Relaxed crystal structures

Li2B4O7 (I41cd), relaxed in PBEsol:
{"group": "I4_1cd", "cell": {"a": 9.469, "c": 10.551}, "sites": [["Li", "16b", 0.1594, 0.175, 0.8519], ["B", "16b", 0.1684, 0.0837, 0.2126], ["B", "16b", 0.9493, 0.1129, 0.0947], ["O", "16b", 0.2804, 0.1343, 0.2792], ["O", "16b", 0.0704, 0.1774, 0.1661], ["O", "16b", 0.1552, 0.9403, 0.1926], ["O", "8a", 0, 0, 0.0155]]}

Na2LiB3O6 (C2/c), relaxed in r2SCAN:
{"group": "C2/c", "cell": {"a": 7.812, "b": 12.03, "c": 6.231, "beta": 123.22}, "sites": [["Na", "8f", 0.164, 0.2176, 0.2019], ["Li", "4e", 0, 0.891, 0.25], ["B", "4e", 0, 0.6161, 0.25], ["B", "8f", 0.1915, 0.4385, 0.3623], ["O", "4e", 0, 0.3841, 0.25], ["O", "4e", 0, 0.7251, 0.25], ["O", "8f", 0.1414, 0.1198, 0.5478], ["O", "8f", 0.1845, 0.4446, 0.8692]]}

KNa2B3O6 (P-1), relaxed in r2SCAN:
{"group": "P-1", "cell": {"a": 6.546, "b": 6.967, "c": 7.786, "alpha": 105.94, "beta": 108.51, "gamma": 107.07}, "sites": [["K", "2i", 0.2018, 0.3699, 0.4231], ["Na", "2i", 0.2704, 0.9097, 0.5175], ["Na", "2i", 0.2876, 0.0381, 0.0538], ["B", "2i", 0.1018, 0.2744, 0.8729], ["B", "2i", 0.2645, 0.6263, 0.8429], ["B", "2i", 0.3641, 0.6214, 0.1774], ["O", "2i", 0.0294, 0.9384, 0.2091], ["O", "2i", 0.1192, 0.3995, 0.7588], ["O", "2i", 0.2325, 0.3903, 0.0805], ["O", "2i", 0.2866, 0.7416, 0.7365], ["O", "2i", 0.383, 0.7296, 0.0509], ["O", "2i", 0.4596, 0.7273, 0.3704]]}

KNa2B3O6 (P21/c), relaxed in r2SCAN:
{"group": "P2_1/n", "cell": {"a": 8.495, "b": 12.001, "c": 6.836, "beta": 123.57}, "sites": [["K", "4e", 0.1571, 0.2195, 0.1833], ["Na", "4e", 0.8424, 0.2206, 0.3065], ["Na", "4e", -0.0088, 0.9403, 0.2679], ["B", "4e", -0.0041, 0.627, 0.2774], ["B", "4e", 0.1678, 0.4454, 0.3878], ["B", "4e", 0.8151, 0.449, 0.1378], ["O", "4e", -0.0102, 0.3918, 0.2575], ["O", "4e", -0.0009, 0.7362, 0.2832], ["O", "4e", 0.153, 0.1034, 0.5228], ["O", "4e", 0.8283, 0.109, 0.9934], ["O", "4e", 0.1749, 0.4333, 0.8546], ["O", "4e", 0.8376, 0.4375, 0.6011]]}
